Relaxed structures from a DFT study of Al(MeCp)I2 adsorbed on Al/Sc-terminated Al3Sc(111)

They can include metastable forms and reference structures, such as a clean host or a free molecule. Learned potentials proposed many of the starting structures, and made any amorphous part.

A slab (Al49C6H7I2Sc16), relaxed in rev-vdW-DF2 with the first 32 atoms held:
80
Lattice="11.5808 0 0 -5.7904 10.0292 0 0 0 25" pbc="T T F"
Sc 0 0 6
Al 2.895 0 6
Sc 5.79 0 6
Al 8.686 0 6
Al -1.448 2.507 6
Al 1.448 2.507 6
Al 4.343 2.507 6
Al 7.238 2.507 6
Sc -2.895 5.015 6
Al 0 5.015 6
Sc 2.895 5.015 6
Al 5.79 5.015 6
Al -4.343 7.522 6
Al -1.448 7.522 6
Al 1.448 7.522 6
Al 4.343 7.522 6
Al 1.448 0.836 8.364
Al 4.343 0.836 8.364
Al 7.238 0.836 8.364
Al 10.133 0.836 8.364
Sc 0 3.343 8.364
Al 2.895 3.343 8.364
Sc 5.79 3.343 8.364
Al 8.686 3.343 8.364
Al -1.448 5.85 8.364
Al 1.448 5.85 8.364
Al 4.343 5.85 8.364
Al 7.238 5.85 8.364
Sc -2.895 8.358 8.364
Al 0 8.358 8.364
Sc 2.895 8.358 8.364
Al 5.79 8.358 8.364
Sc 2.891 1.684 10.704
Sc 8.687 1.669 10.7
Al 4.351 4.155 10.738
Al -2.877 6.687 10.739
Sc 0.003 6.694 10.722
Sc 5.781 6.665 10.712
Al -0.008 1.68 10.809
Al 5.796 1.687 10.79
Al -1.434 4.165 10.802
Al 1.394 4.159 10.768
Al 7.224 4.15 10.774
Al 2.897 6.723 10.757
Al -4.33 9.204 10.769
Al -1.463 9.183 10.781
Al 1.466 9.2 10.782
Al 4.319 9.184 10.813
Al 7.203 7.537 12.948
Sc 2.868 5.005 13.041
Al 2.923 0.06 13.123
Al 1.511 7.527 13.124
Al -1.452 2.535 13.243
Al 7.23 2.501 13.211
Al 1.411 2.55 13.226
Al 4.359 2.554 13.18
Al 5.698 4.954 13.158
Sc 8.643 5.034 13.189
Al -1.481 7.514 13.156
Al 4.293 7.487 13.228
Sc -0.011 10.017 13.243
Al 2.886 10.004 13.209
Al -0.032 4.998 13.264
Sc -5.756 10.004 13.281
Al -3.652 8.565 15.216
H 6.315 0.728 15.776
H 1.037 8.095 15.797
I 7.431 5.771 15.888
C -0.218 9.967 15.934
C 0.061 8.55 15.961
H 2.717 1.638 16.077
I 5.772 9.785 16.307
C 4.269 0.155 16.366
H 4.33 2.3 16.448
C -1.078 7.885 16.376
H -1.174 6.814 16.542
C -2.136 8.87 16.609
C 3.639 1.473 16.663
H -2.776 8.754 17.496
H 3.347 1.533 17.725

A slab (Al49C6H7I2Sc16), relaxed in rev-vdW-DF2 with the first 32 atoms held:
80
Lattice="11.5808 0 0 -5.7904 10.0292 0 0 0 25" pbc="T T F"
Sc 0 0 6
Al 2.895 0 6
Sc 5.79 0 6
Al 8.686 0 6
Al -1.448 2.507 6
Al 1.448 2.507 6
Al 4.343 2.507 6
Al 7.238 2.507 6
Sc -2.895 5.015 6
Al 0 5.015 6
Sc 2.895 5.015 6
Al 5.79 5.015 6
Al -4.343 7.522 6
Al -1.448 7.522 6
Al 1.448 7.522 6
Al 4.343 7.522 6
Al 1.448 0.836 8.364
Al 4.343 0.836 8.364
Al 7.238 0.836 8.364
Al 10.133 0.836 8.364
Sc 0 3.343 8.364
Al 2.895 3.343 8.364
Sc 5.79 3.343 8.364
Al 8.686 3.343 8.364
Al -1.448 5.85 8.364
Al 1.448 5.85 8.364
Al 4.343 5.85 8.364
Al 7.238 5.85 8.364
Sc -2.895 8.358 8.364
Al 0 8.358 8.364
Sc 2.895 8.358 8.364
Al 5.79 8.358 8.364
Sc 2.894 1.664 10.709
Sc 8.681 1.679 10.709
Al -1.471 4.17 10.749
Sc 0.009 6.676 10.709
Sc 5.782 6.693 10.7
Al -0.007 1.714 10.772
Al 5.788 1.697 10.801
Al 1.446 4.158 10.758
Al 4.351 4.179 10.797
Al 7.215 4.182 10.81
Al -2.91 6.696 10.792
Al 2.9 6.703 10.771
Al -4.326 9.173 10.756
Al -1.454 9.206 10.761
Al 1.444 9.213 10.776
Al 4.29 9.174 10.773
Al -0.068 4.908 13.039
Sc 5.767 10.022 13.042
Al -1.495 7.572 13.058
Al 1.46 7.617 13.083
Al -1.424 2.491 13.211
Al 1.415 2.466 13.215
Al 7.193 2.525 13.191
Al 4.333 2.585 13.184
Sc 2.825 5.042 13.184
Al 5.74 5.017 13.238
Al 4.316 7.541 13.247
Al 7.201 7.555 13.209
Al -2.977 9.98 13.189
Sc 5.756 0.012 13.26
Al 8.673 0.001 13.258
Sc -2.891 5.022 13.256
Al -1.024 6.521 15.369
H 6.045 0.966 15.603
C 5.444 0.093 15.885
H 3.352 0.942 15.931
I 1.468 5.424 15.941
C 4.013 0.089 16.088
I 8.769 4.764 16.296
C 0.162 8.909 16.313
H -3.996 7.8 16.395
H 1.214 8.631 16.36
C -2.156 8.91 16.651
C -0.954 8.074 16.764
C -3.536 8.536 17.079
H -4.189 9.42 17.098
H -0.819 7.446 17.657
H -3.539 8.078 18.08

A slab (Al49C6H7I2Sc16), relaxed in rev-vdW-DF2 with the first 32 atoms held:
80
Lattice="11.5808 0 0 -5.7904 10.0292 0 0 0 25" pbc="T T F"
Sc 0 0 6
Al 2.895 0 6
Sc 5.79 0 6
Al 8.686 0 6
Al -1.448 2.507 6
Al 1.448 2.507 6
Al 4.343 2.507 6
Al 7.238 2.507 6
Sc -2.895 5.015 6
Al 0 5.015 6
Sc 2.895 5.015 6
Al 5.79 5.015 6
Al -4.343 7.522 6
Al -1.448 7.522 6
Al 1.448 7.522 6
Al 4.343 7.522 6
Al 1.448 0.836 8.364
Al 4.343 0.836 8.364
Al 7.238 0.836 8.364
Al 10.133 0.836 8.364
Sc 0 3.343 8.364
Al 2.895 3.343 8.364
Sc 5.79 3.343 8.364
Al 8.686 3.343 8.364
Al -1.448 5.85 8.364
Al 1.448 5.85 8.364
Al 4.343 5.85 8.364
Al 7.238 5.85 8.364
Sc -2.895 8.358 8.364
Al 0 8.358 8.364
Sc 2.895 8.358 8.364
Al 5.79 8.358 8.364
Sc 2.913 1.681 10.709
Al 5.801 1.701 10.742
Sc 8.673 1.668 10.704
Al 1.435 4.201 10.738
Sc -0.012 6.694 10.725
Sc 5.786 6.694 10.704
Al -0.016 1.687 10.769
Al -1.439 4.178 10.78
Al 4.369 4.185 10.773
Al 7.218 4.177 10.794
Al -2.913 6.706 10.79
Al 2.895 6.715 10.807
Al -4.33 9.187 10.804
Al -1.483 9.184 10.757
Al 1.487 9.167 10.763
Al 4.334 9.188 10.804
Al 1.456 2.481 12.95
Sc 0.018 10.015 13.042
Al 10.073 2.511 13.112
Al 0.022 4.977 13.143
Al -1.479 7.588 13.133
Al 4.439 2.471 13.15
Al 7.188 2.498 13.179
Sc 2.897 4.97 13.195
Al 5.788 5 13.199
Al -4.324 7.54 13.205
Al 4.327 7.512 13.249
Al -2.846 10.001 13.218
Al 2.874 9.972 13.218
Sc 0.006 0.045 13.271
Sc -2.878 5.01 13.266
Al 1.466 7.512 13.275
Al 0.198 2.561 15.219
H 7.708 4.988 15.795
H -1.875 6.822 15.784
I 2.832 3.576 15.91
C 8.772 4.773 15.939
C -1.748 5.752 15.942
H 8.808 1.46 16.056
I 0.249 0.088 16.305
C -0.577 5.13 16.339
C 9.277 3.55 16.369
H 7.417 2.483 16.498
H 0.387 5.611 16.492
C -0.86 3.716 16.591
C 8.491 2.32 16.672
H -0.417 3.244 17.482
H 8.631 2.017 17.723

A slab (Al49C6H7I2Sc16), relaxed in rev-vdW-DF2 with the first 32 atoms held:
80
Lattice="11.5808 0 0 -5.7904 10.0292 0 0 0 25" pbc="T T F"
Sc 0 0 6
Al 2.895 0 6
Sc 5.79 0 6
Al 8.686 0 6
Al -1.448 2.507 6
Al 1.448 2.507 6
Al 4.343 2.507 6
Al 7.238 2.507 6
Sc -2.895 5.015 6
Al 0 5.015 6
Sc 2.895 5.015 6
Al 5.79 5.015 6
Al -4.343 7.522 6
Al -1.448 7.522 6
Al 1.448 7.522 6
Al 4.343 7.522 6
Al 1.448 0.836 8.364
Al 4.343 0.836 8.364
Al 7.238 0.836 8.364
Al 10.133 0.836 8.364
Sc 0 3.343 8.364
Al 2.895 3.343 8.364
Sc 5.79 3.343 8.364
Al 8.686 3.343 8.364
Al -1.448 5.85 8.364
Al 1.448 5.85 8.364
Al 4.343 5.85 8.364
Al 7.238 5.85 8.364
Sc -2.895 8.358 8.364
Al 0 8.358 8.364
Sc 2.895 8.358 8.364
Al 5.79 8.358 8.364
Sc 2.891 1.671 10.7
Sc 8.684 1.683 10.705
Al 7.258 4.175 10.748
Sc 0.003 6.694 10.703
Sc 5.777 6.68 10.711
Al -0.004 1.703 10.811
Al 5.794 1.715 10.761
Al -1.432 4.183 10.81
Al 1.427 4.176 10.805
Al 4.345 4.165 10.758
Al -2.887 6.695 10.798
Al 2.889 6.712 10.775
Al -4.348 9.209 10.766
Al -1.472 9.173 10.755
Al 1.496 9.177 10.763
Al 4.339 9.21 10.784
Al 5.86 4.917 13.038
Sc 0.026 10.025 13.037
Al -4.308 7.571 13.083
Al 4.331 7.614 13.1
Al 8.687 0.003 13.238
Al -1.402 2.536 13.199
Al 4.386 2.475 13.177
Al 7.213 2.49 13.215
Al 1.462 2.572 13.206
Al 0.039 5.013 13.241
Sc 2.964 5.04 13.177
Al -1.408 7.56 13.222
Al 1.483 7.555 13.235
Al -2.831 9.982 13.159
Sc 0.036 0.019 13.275
Sc -2.898 5.032 13.28
Al 6.725 6.606 15.404
H -0.083 1.024 15.684
H 2.592 0.622 15.845
I 4.344 5.202 15.9
C 0.405 0.078 15.954
C -3.963 9.915 16.094
H 3.583 8.075 16.244
I 8.6 4.901 16.31
C 5.529 9.009 16.495
H 3.551 9.84 16.465
C -3.74 8.694 16.699
C 4.064 8.916 16.769
C 6.546 8.047 16.913
H -2.773 8.265 16.956
H 6.369 7.388 17.772
H 3.883 8.759 17.845

A slab (Al49C6H7I2Sc16), relaxed in rev-vdW-DF2 with the first 32 atoms held:
80
Lattice="11.5808 0 0 -5.7904 10.0292 0 0 0 25" pbc="T T F"
Sc 0 0 6
Al 2.895 0 6
Sc 5.79 0 6
Al 8.686 0 6
Al -1.448 2.507 6
Al 1.448 2.507 6
Al 4.343 2.507 6
Al 7.238 2.507 6
Sc -2.895 5.015 6
Al 0 5.015 6
Sc 2.895 5.015 6
Al 5.79 5.015 6
Al -4.343 7.522 6
Al -1.448 7.522 6
Al 1.448 7.522 6
Al 4.343 7.522 6
Al 1.448 0.836 8.364
Al 4.343 0.836 8.364
Al 7.238 0.836 8.364
Al 10.133 0.836 8.364
Sc 0 3.343 8.364
Al 2.895 3.343 8.364
Sc 5.79 3.343 8.364
Al 8.686 3.343 8.364
Al -1.448 5.85 8.364
Al 1.448 5.85 8.364
Al 4.343 5.85 8.364
Al 7.238 5.85 8.364
Sc -2.895 8.358 8.364
Al 0 8.358 8.364
Sc 2.895 8.358 8.364
Al 5.79 8.358 8.364
Sc 2.887 1.679 10.7
Sc 8.695 1.661 10.709
Sc -0.004 6.693 10.708
Sc 5.789 6.679 10.709
Al 1.425 9.185 10.749
Al 0.005 1.689 10.771
Al 5.776 1.682 10.792
Al -1.45 4.199 10.776
Al 1.395 4.16 10.773
Al 4.36 4.159 10.756
Al 7.232 4.192 10.761
Al -2.897 6.712 10.801
Al 2.889 6.729 10.772
Al -4.334 9.193 10.797
Al -1.47 9.196 10.81
Al 4.341 9.172 10.758
Sc 2.873 5.008 13.043
Al 2.828 9.923 13.039
Al -1.434 2.602 13.083
Al 7.191 2.558 13.058
Al 2.846 0.003 13.238
Sc 11.512 0.027 13.184
Al 1.422 2.527 13.247
Al 4.307 2.541 13.209
Al 5.71 4.966 13.188
Al -1.491 7.54 13.19
Al 1.472 7.506 13.211
Al 4.311 7.481 13.215
Al -4.351 7.599 13.184
Sc 5.796 0.008 13.256
Al -0.011 5.015 13.256
Sc 8.653 5.027 13.261
Al 7.667 1.509 15.368
H -2.614 5.976 15.602
I 10.156 0.403 15.941
C 8.361 5.106 15.884
H 6.273 5.965 15.928
C 6.93 5.109 16.086
C 8.864 3.891 16.314
I 0.085 9.786 16.297
H 4.701 2.798 16.397
H -1.667 3.607 16.361
C 6.545 3.903 16.649
C 7.743 3.061 16.764
C 5.163 3.536 17.078
H 4.514 4.423 17.091
H 7.875 2.432 17.656
H 5.157 3.083 18.081
